Relaxed crystal structures

YSiO2N (C2/c), relaxed in r2SCAN:
{"group": "C2/c", "cell": {"a": 7.03, "b": 12.197, "c": 18.19, "beta": 90.86}, "sites": [["Y", "4a", 0, 0, 0], ["Y", "4e", 0, 0.0084, 0.25], ["Y", "4e", 0, 0.3186, 0.25], ["Y", "4e", 0, 0.6551, 0.25], ["Y", "8f", 0.0196, 0.3344, 0.5006], ["Si", "8f", 0.0798, 0.1722, 0.6288], ["Si", "8f", 0.205, 0.2106, 0.1211], ["Si", "8f", 0.2161, 0.4562, 0.125], ["O", "8f", 0.1383, 0.1535, 0.1982], ["O", "8f", 0.1435, 0.1555, 0.042], ["O", "8f", 0.1641, 0.4841, 0.7028], ["O", "8f", 0.1663, 0.483, 0.5465], ["O", "8f", 0.1942, 0.1769, 0.708], ["O", "8f", 0.1966, 0.175, 0.5516], ["N", "8f", 0.0421, 0.0524, 0.8732], ["N", "8f", 0.0538, 0.2888, 0.8746], ["N", "8f", 0.0966, 0.3355, 0.123]]}

CaTaO2N (Pnma), relaxed in r2SCAN:
{"group": "Pnma", "cell": {"a": 5.469, "b": 8.13, "c": 5.475}, "sites": [["Ca", "4c", 0.0097, 0.25, 1.0079], ["Ta", "4b", 0, 0, 0.5], ["N", "4c", 0.4931, 0.25, 0.0249], ["O", "8d", 0.3201, 0.0113, 0.68]]}

CaTaO2N (Pna21), relaxed in r2SCAN:
{"group": "Pna2_1", "cell": {"a": 5.442, "b": 5.446, "c": 8.3}, "sites": [["Ca", "4a", 0.0076, 0.0049, 0.26], ["Ta", "4a", 0.002, 0.4985, 0.0195], ["N", "4a", 0.4942, 0.0234, 0.2469], ["O", "4a", 0.3238, 0.6788, 0.008], ["O", "4a", 0.3153, 0.6822, 0.486]]}

CsOsO3N (Pnma), relaxed in r2SCAN:
{"group": "Pnma", "cell": {"a": 8.431, "b": 7.274, "c": 8.076}, "sites": [["Cs", "4c", 0.1343, 0.25, 0.1568], ["Os", "4c", 0.1219, 0.25, 0.6601], ["O", "4c", 0.4655, 0.25, 0.9807], ["O", "8d", 0.12, 0.0537, 0.7837], ["N", "4c", 0.2918, 0.25, 0.5519]]}
